Relaxed structures from a DFT study of V on Si's site at the Si core of the basal 30° Shockley partial in SiC (P63mc)

They can include metastable forms and reference structures, such as a clean host or a free molecule. Learned potentials proposed many of the starting structures, and made any amorphous part.

The defect in the perfect supercell (C448Si447V, charge +1), relaxed in r2SCAN:
896
Lattice="18.6574 -20.1532 -1.5388 18.6574 20.1532 1.5388 0 0 12.3107" pbc="T T T"
Si 17.765 -17.633 0
C 17.769 -15.742 0
Si 15.991 -15.114 0
Si 21.323 -15.114 0
C 15.992 -13.228 0
C 21.323 -13.228 0
Si 14.215 -12.595 0
Si 19.546 -12.595 0
Si 24.877 -12.595 0
C 14.216 -10.702 0
C 19.546 -10.702 0
C 24.876 -10.702 0
Si 10.662 -10.078 0
Si 15.992 -10.077 0
Si 21.323 -10.077 0
Si 26.653 -10.078 0
C 10.662 -8.189 0
C 15.992 -8.189 0
C 21.323 -8.189 0
C 26.653 -8.189 0
Si 7.11 -7.56 0
Si 12.44 -7.558 0
Si 17.769 -7.558 0
Si 23.099 -7.558 0
Si 28.429 -7.559 0
C 7.108 -5.664 0
C 12.439 -5.663 0
C 17.769 -5.663 0
C 23.099 -5.663 0
C 28.43 -5.664 0
Si 5.335 -5.043 -0.003
Si 10.664 -5.04 0
Si 15.993 -5.039 0
Si 21.322 -5.039 0
Si 26.651 -5.04 0
Si 31.979 -5.041 0
C 5.335 -3.152 -0.002
C 10.662 -3.151 0
C 15.992 -3.151 0
C 21.323 -3.151 0
C 26.653 -3.151 0
C 31.981 -3.151 -0.001
Si 3.57 -2.51 -0.023
Si 8.888 -2.519 0
Si 14.216 -2.52 0
Si 19.546 -2.52 0
Si 24.875 -2.52 0
Si 30.201 -2.519 0
C 3.56 -0.623 -0.004
C 8.886 -0.625 0
C 14.216 -0.625 0
C 19.546 -0.625 0
C 24.876 -0.625 0
C 30.206 -0.625 0
C 35.532 -0.623 -0.002
Si 10.665 -0.001 0
Si 15.993 -0.001 0
Si 21.322 -0.001 0
Si 26.651 -0.001 0
Si 31.978 0.001 -0.001
C 18.657 -18.268 1.539
Si 20.436 -17.632 1.541
C 15.103 -15.74 1.539
C 20.434 -15.742 1.539
Si 18.657 -15.114 1.539
C 13.327 -13.227 1.539
C 18.657 -13.228 1.539
C 23.988 -13.228 1.539
Si 16.88 -12.595 1.539
Si 22.211 -12.595 1.539
C 11.55 -10.702 1.539
C 16.881 -10.702 1.539
C 22.211 -10.702 1.539
Si 13.327 -10.078 1.539
Si 18.657 -10.077 1.539
Si 23.988 -10.077 1.539
C 7.997 -8.189 1.539
C 13.327 -8.189 1.539
C 18.658 -8.189 1.539
C 23.988 -8.189 1.539
C 29.318 -8.189 1.539
Si 9.775 -7.559 1.539
Si 15.104 -7.558 1.539
Si 20.434 -7.557 1.539
Si 25.764 -7.558 1.539
C 9.773 -5.663 1.539
C 15.104 -5.663 1.539
C 20.434 -5.663 1.539
C 25.765 -5.663 1.539
C 31.095 -5.664 1.539
Si 7.999 -5.04 1.539
Si 13.328 -5.04 1.539
Si 18.658 -5.039 1.539
Si 23.987 -5.039 1.539
Si 29.315 -5.04 1.539
C 7.997 -3.151 1.539
C 13.327 -3.151 1.539
C 18.657 -3.151 1.539
C 23.988 -3.151 1.539
C 29.317 -3.151 1.539
Si 6.225 -2.518 1.539
Si 11.552 -2.52 1.539
Si 16.881 -2.52 1.539
Si 22.21 -2.52 1.539
Si 27.539 -2.52 1.539
Si 32.859 -2.519 1.539
C 0.888 -0.607 1.539
C 6.221 -0.624 1.539
C 11.551 -0.625 1.539
C 16.881 -0.625 1.539
C 22.211 -0.625 1.539
C 27.541 -0.625 1.539
C 32.87 -0.625 1.539
Si 2.698 0.005 1.539
Si 8.002 0.001 1.539
Si 13.329 -0.001 1.539
Si 18.658 -0.001 1.539
Si 23.987 -0.001 1.539
Si 29.315 0 1.539
Si 34.64 0.007 1.539
C 2.666 1.885 1.539
C 7.997 1.888 1.539
C 13.327 1.888 1.539
C 18.657 1.888 1.539
C 23.988 1.888 1.539
C 29.318 1.888 1.539
C 34.648 1.888 1.539
Si 4.449 2.522 1.539
Si 9.776 2.52 1.539
Si 15.104 2.518 1.539
Si 20.434 2.518 1.539
Si 25.764 2.518 1.539
Si 31.093 2.52 1.539
C 4.442 4.413 1.539
C 9.773 4.413 1.539
C 15.104 4.413 1.539
C 20.434 4.413 1.539
C 25.765 4.413 1.539
C 31.095 4.413 1.539
Si 7.998 5.039 1.539
Si 13.327 5.036 1.539
Si 18.657 5.035 1.539
Si 23.988 5.036 1.539
Si 29.317 5.038 1.539
C 7.996 6.926 1.539
C 13.326 6.926 1.539
C 18.657 6.925 1.539
C 23.988 6.926 1.539
C 29.319 6.926 1.539
Si 11.55 7.556 1.539
Si 16.88 7.554 1.539
Si 22.212 7.554 1.539
Si 27.542 7.556 1.539
C 11.549 9.451 1.539
C 16.88 9.451 1.539
C 22.212 9.451 1.538
C 27.542 9.452 1.539
Si 13.325 10.073 1.539
Si 18.657 10.069 1.538
Si 23.99 10.072 1.538
C 13.326 11.964 1.539
C 18.657 11.962 1.538
C 23.989 11.963 1.538
Si 15.101 12.591 1.538
Si 20.436 12.583 1.536
C 15.103 14.489 1.539
C 20.436 14.484 1.537
Si 18.658 15.082 1.54
C 18.64 16.992 1.51
Si 16.851 17.643 1.539
Si 17.765 -17.631 3.082
C 17.769 -15.74 3.077
Si 15.99 -15.114 3.078
Si 21.324 -15.114 3.078
C 15.992 -13.227 3.078
C 21.323 -13.228 3.077
Si 14.215 -12.595 3.078
Si 19.546 -12.595 3.078
Si 24.877 -12.595 3.078
C 14.216 -10.702 3.078
C 19.546 -10.702 3.078
C 24.876 -10.702 3.078
Si 10.662 -10.078 3.078
Si 15.992 -10.077 3.078
Si 21.323 -10.077 3.078
Si 26.653 -10.078 3.078
C 10.662 -8.189 3.078
C 15.992 -8.189 3.078
C 21.323 -8.189 3.078
C 26.653 -8.189 3.078
Si 7.11 -7.56 3.078
Si 12.44 -7.558 3.078
Si 17.769 -7.558 3.078
Si 23.099 -7.558 3.078
Si 28.429 -7.559 3.078
C 7.108 -5.664 3.077
C 12.439 -5.663 3.078
C 17.769 -5.663 3.078
C 23.099 -5.663 3.078
C 28.43 -5.664 3.078
Si 5.335 -5.043 3.08
Si 10.664 -5.04 3.078
Si 15.993 -5.039 3.078
Si 21.322 -5.039 3.078
Si 26.651 -5.04 3.078
Si 31.979 -5.041 3.078
C 5.334 -3.152 3.079
C 10.662 -3.151 3.078
C 15.992 -3.151 3.078
C 21.323 -3.151 3.078
C 26.653 -3.151 3.078
C 31.981 -3.151 3.079
Si 3.57 -2.51 3.101
Si 8.888 -2.519 3.078
Si 14.216 -2.52 3.078
Si 19.546 -2.52 3.078
Si 24.875 -2.52 3.078
Si 30.201 -2.519 3.078
C 3.559 -0.623 3.081
C 8.886 -0.625 3.078
C 14.216 -0.625 3.078
C 19.546 -0.625 3.078
C 24.876 -0.625 3.078
C 30.206 -0.625 3.078
C 35.531 -0.623 3.08
Si 5.343 0.004 3.08
Si 10.665 -0.001 3.078
Si 15.993 -0.001 3.078
Si 21.322 -0.001 3.078
Si 26.651 -0.001 3.078
Si 31.978 0.001 3.078
Si 37.298 0.005 3.105
C 5.333 1.889 3.078
C 10.662 1.888 3.078
C 15.992 1.888 3.078
C 21.323 1.888 3.078
C 26.653 1.888 3.078
C 31.983 1.888 3.078
Si 7.112 2.521 3.078
Si 12.44 2.519 3.078
Si 17.769 2.518 3.078
Si 23.099 2.518 3.078
Si 28.428 2.519 3.078
Si 33.757 2.522 3.079
C 7.108 4.414 3.078
C 12.438 4.413 3.078
C 17.769 4.413 3.078
C 23.1 4.413 3.078
C 28.43 4.413 3.078
Si 5.332 5.039 3.078
Si 10.662 5.037 3.078
Si 15.992 5.036 3.078
Si 21.323 5.035 3.078
Si 26.653 5.037 3.078
Si 31.982 5.039 3.078
C 10.661 6.926 3.078
C 15.992 6.926 3.078
C 21.323 6.925 3.078
C 26.654 6.926 3.078
Si 8.885 7.557 3.078
Si 14.214 7.555 3.078
Si 19.546 7.553 3.078
Si 24.877 7.555 3.078
Si 30.207 7.557 3.078
C 8.884 9.452 3.078
C 14.214 9.451 3.078
C 19.546 9.45 3.078
C 24.877 9.451 3.078
Si 10.66 10.075 3.078
Si 15.99 10.071 3.078
Si 21.324 10.069 3.078
Si 26.655 10.074 3.078
C 15.99 11.962 3.078
C 21.323 11.962 3.078
Si 12.436 12.594 3.078
Si 17.765 12.583 3.078
Si 23.103 12.586 3.078
C 17.766 14.485 3.078
C 23.102 14.488 3.078
Si 15.984 15.108 3.078
Si 21.323 15.082 3.078
C 15.986 17.002 3.078
C 21.357 16.992 3.078
V 19.546 17.635 3.078
Si 18.653 -20.148 4.623
C 18.657 -18.264 4.617
Si 20.435 -17.63 4.618
C 15.103 -15.739 4.617
C 20.434 -15.739 4.617
Si 18.657 -15.113 4.617
C 13.327 -13.227 4.617
C 18.657 -13.227 4.616
C 23.988 -13.227 4.616
Si 16.88 -12.595 4.617
Si 22.212 -12.595 4.616
C 11.55 -10.702 4.617
C 16.881 -10.702 4.617
C 22.211 -10.702 4.616
Si 13.327 -10.077 4.617
Si 18.657 -10.077 4.617
Si 23.988 -10.077 4.617
C 7.997 -8.189 4.616
C 13.327 -8.189 4.617
C 18.658 -8.189 4.617
C 23.988 -8.189 4.616
C 29.318 -8.189 4.617
Si 9.775 -7.559 4.617
Si 15.104 -7.558 4.617
Si 20.434 -7.557 4.617
Si 25.764 -7.558 4.617
C 9.774 -5.664 4.616
C 15.104 -5.663 4.617
C 20.434 -5.663 4.617
C 25.765 -5.663 4.617
C 31.095 -5.664 4.617
Si 7.999 -5.041 4.617
Si 13.328 -5.04 4.617
Si 18.658 -5.039 4.617
Si 23.987 -5.039 4.617
Si 29.316 -5.04 4.617
C 7.998 -3.151 4.616
C 13.327 -3.151 4.617
C 18.657 -3.151 4.617
C 23.988 -3.151 4.617
C 29.317 -3.151 4.617
Si 6.227 -2.518 4.621
Si 11.552 -2.52 4.617
Si 16.881 -2.52 4.617
Si 22.21 -2.52 4.617
Si 27.539 -2.52 4.617
Si 32.863 -2.518 4.618
C 0.89 -0.623 4.622
C 6.222 -0.625 4.618
C 11.551 -0.625 4.617
C 16.881 -0.625 4.617
C 22.211 -0.625 4.617
C 27.541 -0.625 4.617
C 32.869 -0.625 4.617
Si 2.67 0.007 4.622
Si 8.002 0 4.617
Si 13.329 -0.001 4.617
Si 18.658 -0.001 4.617
Si 23.987 -0.001 4.617
Si 29.315 0 4.617
Si 34.64 0.004 4.623
C 2.666 1.889 4.617
C 7.997 1.888 4.617
C 13.327 1.887 4.617
C 18.657 1.888 4.617
C 23.988 1.888 4.617
C 29.318 1.888 4.617
C 34.648 1.889 4.617
Si 4.446 2.522 4.618
Si 9.776 2.519 4.617
Si 15.104 2.518 4.617
Si 20.434 2.518 4.617
Si 25.764 2.518 4.617
Si 31.093 2.52 4.617
C 4.442 4.414 4.617
C 9.773 4.413 4.617
C 15.104 4.413 4.617
C 20.434 4.413 4.617
C 25.765 4.413 4.617
C 31.095 4.413 4.617
Si 7.998 5.038 4.617
Si 13.327 5.036 4.617
Si 18.657 5.035 4.617
Si 23.988 5.036 4.617
Si 29.317 5.038 4.617
C 7.996 6.926 4.617
C 13.326 6.926 4.617
C 18.657 6.925 4.617
C 23.988 6.926 4.617
C 29.319 6.926 4.617
Si 11.55 7.556 4.617
Si 16.88 7.554 4.617
Si 22.212 7.554 4.617
Si 27.542 7.556 4.617
C 11.549 9.451 4.617
C 16.88 9.451 4.617
C 22.212 9.451 4.617
C 27.542 9.452 4.617
Si 13.325 10.073 4.617
Si 18.657 10.069 4.617
Si 23.99 10.072 4.617
C 13.326 11.964 4.617
C 18.657 11.962 4.617
C 23.989 11.964 4.617
Si 15.101 12.591 4.617
Si 20.436 12.583 4.619
C 15.103 14.489 4.617
C 20.436 14.484 4.619
Si 18.658 15.082 4.616
C 18.64 16.992 4.646
Si 16.851 17.643 4.617
Si 17.766 -17.63 6.155
C 17.769 -15.739 6.155
Si 15.991 -15.113 6.155
Si 21.324 -15.113 6.155
C 15.992 -13.227 6.155
C 21.323 -13.227 6.155
Si 14.215 -12.595 6.155
Si 19.546 -12.595 6.155
Si 24.877 -12.595 6.155
C 14.215 -10.701 6.155
C 19.546 -10.702 6.155
C 24.876 -10.702 6.155
Si 10.662 -10.078 6.155
Si 15.992 -10.077 6.155
Si 21.323 -10.077 6.155
Si 26.653 -10.078 6.155
C 10.662 -8.189 6.155
C 15.992 -8.189 6.155
C 21.323 -8.189 6.155
C 26.653 -8.189 6.155
Si 7.11 -7.56 6.155
Si 12.44 -7.558 6.155
Si 17.769 -7.558 6.155
Si 23.099 -7.558 6.155
Si 28.429 -7.559 6.155
C 7.108 -5.664 6.155
C 12.439 -5.663 6.155
C 17.769 -5.663 6.155
C 23.099 -5.663 6.155
C 28.43 -5.664 6.156
Si 5.335 -5.042 6.156
Si 10.664 -5.04 6.155
Si 15.993 -5.039 6.155
Si 21.322 -5.039 6.155
Si 26.652 -5.04 6.155
Si 31.981 -5.041 6.156
C 5.333 -3.151 6.156
C 10.663 -3.151 6.155
C 15.992 -3.151 6.155
C 21.323 -3.151 6.155
C 26.653 -3.151 6.155
C 31.983 -3.151 6.156
Si 3.562 -2.518 6.162
Si 8.889 -2.519 6.156
Si 14.216 -2.52 6.155
Si 19.546 -2.52 6.155
Si 24.875 -2.52 6.155
Si 30.203 -2.519 6.156
C 3.555 -0.625 6.156
C 8.886 -0.625 6.156
C 14.216 -0.625 6.155
C 19.546 -0.625 6.155
C 24.876 -0.625 6.155
C 30.206 -0.625 6.156
C 35.537 -0.624 6.156
Si 5.336 0.002 6.156
Si 10.665 -0.001 6.155
Si 15.993 -0.001 6.155
Si 21.322 -0.001 6.155
Si 26.651 -0.001 6.155
Si 31.979 0.001 6.157
C 5.332 1.888 6.155
C 10.662 1.888 6.155
C 15.992 1.887 6.155
C 21.323 1.888 6.155
C 26.653 1.888 6.155
C 31.983 1.888 6.156
Si 7.111 2.521 6.156
Si 12.44 2.519 6.155
Si 17.769 2.518 6.155
Si 23.099 2.518 6.155
Si 28.428 2.519 6.155
Si 33.757 2.522 6.157
C 7.108 4.414 6.155
C 12.438 4.413 6.155
C 17.769 4.413 6.155
C 23.1 4.413 6.155
C 28.43 4.413 6.155
Si 5.332 5.039 6.156
Si 10.662 5.037 6.155
Si 15.992 5.036 6.155
Si 21.323 5.035 6.155
Si 26.653 5.037 6.155
Si 31.982 5.039 6.155
C 10.661 6.926 6.155
C 15.992 6.926 6.155
C 21.323 6.925 6.155
C 26.654 6.926 6.155
Si 8.885 7.557 6.155
Si 14.215 7.555 6.155
Si 19.546 7.554 6.155
Si 24.877 7.555 6.155
Si 30.207 7.557 6.155
C 8.884 9.452 6.155
C 14.215 9.451 6.155
C 19.546 9.451 6.156
C 24.877 9.451 6.155
Si 10.661 10.075 6.155
Si 15.991 10.072 6.156
Si 21.324 10.07 6.156
Si 26.655 10.074 6.155
C 15.991 11.963 6.155
C 21.324 11.962 6.156
Si 12.436 12.594 6.156
Si 17.767 12.586 6.157
Si 23.102 12.591 6.156
C 17.768 14.488 6.157
C 23.1 14.489 6.155
Si 15.987 15.11 6.156
Si 21.327 15.108 6.16
C 15.988 17.002 6.157
C 21.326 17.002 6.159
Si 19.56 17.643 6.178
Si 18.653 -20.148 7.687
C 18.657 -18.264 7.693
Si 20.435 -17.63 7.693
C 15.103 -15.739 7.694
C 20.434 -15.739 7.694
Si 18.657 -15.113 7.694
C 13.327 -13.227 7.694
C 18.657 -13.227 7.694
C 23.988 -13.227 7.694
Si 16.88 -12.595 7.694
Si 22.212 -12.595 7.694
C 11.55 -10.702 7.694
C 16.881 -10.702 7.694
C 22.211 -10.702 7.694
Si 13.327 -10.077 7.694
Si 18.657 -10.077 7.694
Si 23.988 -10.077 7.694
C 7.997 -8.189 7.694
C 13.327 -8.189 7.694
C 18.658 -8.189 7.694
C 23.988 -8.189 7.694
C 29.318 -8.189 7.694
Si 9.775 -7.559 7.694
Si 15.104 -7.558 7.694
Si 20.434 -7.557 7.694
Si 25.764 -7.558 7.694
C 9.774 -5.664 7.694
C 15.104 -5.663 7.694
C 20.434 -5.663 7.694
C 25.765 -5.664 7.694
C 31.095 -5.664 7.694
Si 7.999 -5.041 7.694
Si 13.328 -5.04 7.694
Si 18.658 -5.039 7.694
Si 23.987 -5.039 7.694
Si 29.316 -5.04 7.694
C 7.998 -3.151 7.694
C 13.327 -3.151 7.694
C 18.657 -3.151 7.694
C 23.988 -3.151 7.694
C 29.318 -3.151 7.694
Si 6.226 -2.519 7.694
Si 11.552 -2.52 7.694
Si 16.881 -2.52 7.694
Si 22.21 -2.52 7.694
Si 27.539 -2.52 7.694
Si 32.869 -2.519 7.694
C 0.89 -0.625 7.694
C 6.221 -0.625 7.694
C 11.551 -0.625 7.694
C 16.881 -0.625 7.694
C 22.211 -0.625 7.694
C 27.541 -0.625 7.694
C 32.871 -0.625 7.694
Si 2.668 0.003 7.694
Si 8 0 7.694
Si 13.329 -0.001 7.694
Si 18.658 -0.001 7.694
Si 23.987 -0.001 7.694
Si 29.315 -0.001 7.694
Si 34.644 0.002 7.694
C 2.666 1.888 7.694
C 7.997 1.888 7.694
C 13.327 1.887 7.694
C 18.658 1.887 7.694
C 23.988 1.888 7.694
C 29.318 1.888 7.694
C 34.648 1.888 7.694
Si 4.445 2.522 7.694
Si 9.775 2.519 7.694
Si 15.104 2.518 7.694
Si 20.434 2.518 7.694
Si 25.764 2.518 7.694
Si 31.092 2.52 7.694
C 4.442 4.414 7.694
C 9.773 4.413 7.694
C 15.104 4.413 7.694
C 20.434 4.413 7.694
C 25.765 4.413 7.694
C 31.095 4.414 7.694
Si 7.997 5.038 7.694
Si 13.327 5.037 7.694
Si 18.657 5.035 7.694
Si 23.988 5.036 7.694
Si 29.317 5.038 7.694
C 7.996 6.926 7.694
C 13.326 6.926 7.694
C 18.657 6.926 7.694
C 23.988 6.926 7.694
C 29.319 6.926 7.694
Si 11.55 7.556 7.694
Si 16.88 7.555 7.694
Si 22.212 7.554 7.694
Si 27.542 7.556 7.694
C 11.55 9.451 7.694
C 16.88 9.451 7.694
C 22.212 9.451 7.694
C 27.542 9.452 7.694
Si 13.325 10.074 7.694
Si 18.657 10.071 7.694
Si 23.989 10.073 7.694
C 13.326 11.964 7.694
C 18.658 11.963 7.695
C 23.989 11.964 7.694
Si 15.101 12.593 7.695
Si 20.435 12.591 7.695
C 15.104 14.49 7.694
C 20.434 14.489 7.694
Si 18.659 15.109 7.697
C 18.657 17.001 7.697
Si 16.877 17.636 7.696
Si 17.765 -17.631 9.229
C 17.769 -15.74 9.233
Si 15.99 -15.114 9.233
Si 21.324 -15.114 9.233
C 15.992 -13.227 9.233
C 21.323 -13.228 9.233
Si 14.215 -12.595 9.233
Si 19.546 -12.595 9.233
Si 24.877 -12.595 9.233
C 14.216 -10.702 9.233
C 19.546 -10.702 9.233
C 24.876 -10.702 9.233
Si 10.662 -10.078 9.233
Si 15.992 -10.077 9.233
Si 21.323 -10.077 9.233
Si 26.653 -10.078 9.233
C 10.662 -8.189 9.233
C 15.992 -8.189 9.233
C 21.323 -8.189 9.233
C 26.653 -8.189 9.233
Si 7.11 -7.56 9.233
Si 12.44 -7.558 9.233
Si 17.769 -7.558 9.233
Si 23.099 -7.558 9.233
Si 28.429 -7.559 9.233
C 7.108 -5.664 9.233
C 12.439 -5.663 9.233
C 17.769 -5.663 9.233
C 23.099 -5.663 9.233
C 28.43 -5.664 9.233
Si 5.335 -5.042 9.232
Si 10.664 -5.04 9.233
Si 15.993 -5.039 9.233
Si 21.322 -5.039 9.233
Si 26.651 -5.04 9.233
Si 31.981 -5.041 9.233
C 5.333 -3.151 9.232
C 10.663 -3.151 9.233
C 15.992 -3.151 9.233
C 21.323 -3.151 9.233
C 26.653 -3.151 9.233
C 31.983 -3.151 9.232
Si 3.562 -2.518 9.226
Si 8.889 -2.519 9.232
Si 14.216 -2.52 9.233
Si 19.546 -2.52 9.233
Si 24.875 -2.52 9.233
Si 30.203 -2.519 9.233
C 3.555 -0.625 9.232
C 8.886 -0.625 9.233
C 14.216 -0.625 9.233
C 19.546 -0.625 9.233
C 24.876 -0.625 9.233
C 30.206 -0.625 9.233
C 35.537 -0.624 9.233
Si 5.336 0.002 9.232
Si 10.665 -0.001 9.233
Si 15.993 -0.001 9.233
Si 21.322 -0.001 9.233
Si 26.651 -0.001 9.233
Si 31.979 0.001 9.232
C 5.332 1.888 9.233
C 10.662 1.888 9.233
C 15.992 1.887 9.233
C 21.323 1.888 9.233
C 26.653 1.888 9.233
C 31.983 1.888 9.233
Si 7.111 2.521 9.233
Si 12.44 2.519 9.233
Si 17.769 2.518 9.233
Si 23.099 2.518 9.233
Si 28.428 2.519 9.233
Si 33.757 2.522 9.232
C 7.108 4.414 9.233
C 12.438 4.413 9.233
C 17.769 4.413 9.233
C 23.1 4.413 9.233
C 28.43 4.413 9.233
Si 5.332 5.039 9.233
Si 10.662 5.037 9.233
Si 15.992 5.036 9.233
Si 21.323 5.035 9.233
Si 26.653 5.037 9.233
Si 31.982 5.039 9.233
C 10.661 6.926 9.233
C 15.992 6.926 9.233
C 21.323 6.926 9.233
C 26.654 6.926 9.233
Si 8.885 7.557 9.233
Si 14.215 7.556 9.233
Si 19.546 7.554 9.233
Si 24.877 7.555 9.233
Si 30.207 7.557 9.233
C 8.884 9.452 9.233
C 14.215 9.451 9.233
C 19.546 9.451 9.233
C 24.877 9.451 9.233
Si 10.661 10.075 9.233
Si 15.991 10.073 9.233
Si 21.324 10.072 9.233
Si 26.655 10.074 9.233
C 15.992 11.964 9.233
C 21.323 11.964 9.233
Si 12.436 12.594 9.233
Si 17.767 12.591 9.233
Si 23.102 12.592 9.233
C 17.769 14.49 9.233
C 23.1 14.489 9.233
Si 15.99 15.112 9.233
Si 21.326 15.111 9.233
C 15.992 17.002 9.233
C 21.324 17.002 9.233
Si 19.551 17.636 9.233
C 18.657 -18.268 10.772
Si 20.436 -17.632 10.77
C 15.103 -15.74 10.772
C 20.434 -15.742 10.772
Si 18.657 -15.114 10.772
C 13.327 -13.227 10.772
C 18.657 -13.228 10.772
C 23.988 -13.228 10.772
Si 16.88 -12.595 10.772
Si 22.212 -12.595 10.772
C 11.55 -10.702 10.772
C 16.881 -10.702 10.772
C 22.211 -10.702 10.772
Si 13.327 -10.078 10.772
Si 18.657 -10.077 10.772
Si 23.988 -10.077 10.772
C 7.997 -8.189 10.772
C 13.327 -8.189 10.772
C 18.658 -8.189 10.772
C 23.988 -8.189 10.772
C 29.318 -8.189 10.772
Si 9.775 -7.559 10.772
Si 15.104 -7.558 10.772
Si 20.434 -7.557 10.772
Si 25.764 -7.558 10.772
C 9.774 -5.664 10.772
C 15.104 -5.663 10.772
C 20.434 -5.663 10.772
C 25.765 -5.664 10.772
C 31.095 -5.664 10.772
Si 7.999 -5.041 10.771
Si 13.328 -5.04 10.772
Si 18.658 -5.039 10.772
Si 23.987 -5.039 10.772
Si 29.316 -5.04 10.772
C 7.998 -3.151 10.772
C 13.327 -3.151 10.772
C 18.657 -3.151 10.772
C 23.988 -3.151 10.772
C 29.317 -3.151 10.772
Si 6.227 -2.518 10.767
Si 11.552 -2.52 10.772
Si 16.881 -2.52 10.772
Si 22.21 -2.52 10.772
Si 27.539 -2.52 10.772
Si 32.863 -2.518 10.771
C 0.89 -0.623 10.766
C 6.222 -0.625 10.77
C 11.551 -0.625 10.772
C 16.881 -0.625 10.772
C 22.211 -0.625 10.772
C 27.541 -0.625 10.772
C 32.869 -0.625 10.771
Si 2.67 0.007 10.766
Si 8.002 0 10.771
Si 13.329 -0.001 10.772
Si 18.658 -0.001 10.772
Si 23.987 -0.001 10.772
Si 29.315 0 10.772
Si 34.64 0.004 10.765
C 2.666 1.889 10.771
C 7.997 1.888 10.772
C 13.327 1.887 10.772
C 18.658 1.887 10.772
C 23.988 1.888 10.772
C 29.318 1.888 10.772
C 34.648 1.888 10.771
Si 4.446 2.522 10.771
Si 9.776 2.519 10.772
Si 15.104 2.518 10.772
Si 20.434 2.518 10.772
Si 25.764 2.518 10.772
Si 31.093 2.52 10.772
C 4.442 4.414 10.772
C 9.773 4.413 10.772
C 15.104 4.413 10.772
C 20.434 4.413 10.772
C 25.765 4.413 10.772
C 31.095 4.413 10.772
Si 7.998 5.038 10.772
Si 13.327 5.037 10.772
Si 18.657 5.035 10.772
Si 23.988 5.036 10.772
Si 29.317 5.038 10.772
C 7.996 6.926 10.772
C 13.326 6.926 10.772
C 18.657 6.926 10.772
C 23.988 6.926 10.772
C 29.319 6.926 10.772
Si 11.55 7.556 10.772
Si 16.88 7.555 10.772
Si 22.212 7.554 10.772
Si 27.542 7.556 10.772
C 11.55 9.451 10.772
C 16.88 9.451 10.772
C 22.212 9.451 10.771
C 27.542 9.452 10.772
Si 13.326 10.074 10.772
Si 18.657 10.071 10.771
Si 23.989 10.073 10.771
C 13.326 11.964 10.772
C 18.658 11.963 10.771
C 23.989 11.964 10.772
Si 15.101 12.593 10.771
Si 20.435 12.591 10.771
C 15.104 14.49 10.772
C 20.435 14.489 10.772
Si 18.659 15.11 10.77
C 18.657 17.001 10.769
Si 16.877 17.636 10.77
Si 5.343 0.004 12.308
Si 37.298 0.004 12.283
C 5.333 1.889 12.31
C 10.662 1.888 12.311
C 15.992 1.888 12.311
C 21.323 1.888 12.311
C 26.653 1.888 12.311
C 31.983 1.888 12.311
Si 7.112 2.521 12.31
Si 12.44 2.519 12.311
Si 17.769 2.518 12.311
Si 23.099 2.518 12.311
Si 28.428 2.519 12.311
Si 33.757 2.522 12.31
C 7.108 4.414 12.311
C 12.438 4.413 12.311
C 17.769 4.413 12.311
C 23.1 4.413 12.311
C 28.43 4.413 12.311
Si 5.332 5.039 12.31
Si 10.662 5.037 12.311
Si 15.992 5.036 12.311
Si 21.323 5.035 12.311
Si 26.653 5.037 12.311
Si 31.982 5.039 12.311
C 10.661 6.926 12.311
C 15.992 6.926 12.311
C 21.323 6.925 12.31
C 26.654 6.926 12.311
Si 8.885 7.557 12.311
Si 14.215 7.555 12.311
Si 19.546 7.554 12.31
Si 24.877 7.555 12.31
Si 30.207 7.557 12.311
C 8.884 9.452 12.311
C 14.215 9.451 12.311
C 19.546 9.451 12.31
C 24.877 9.451 12.31
Si 10.661 10.075 12.311
Si 15.991 10.072 12.31
Si 21.324 10.07 12.31
Si 26.655 10.074 12.311
C 15.991 11.964 12.311
C 21.324 11.962 12.309
Si 12.436 12.594 12.31
Si 17.767 12.586 12.309
Si 23.102 12.591 12.31
C 17.768 14.488 12.309
C 23.1 14.489 12.31
Si 15.987 15.11 12.31
Si 21.327 15.108 12.306
C 15.989 17.001 12.309
C 21.326 17.002 12.306
Si 19.56 17.643 12.288
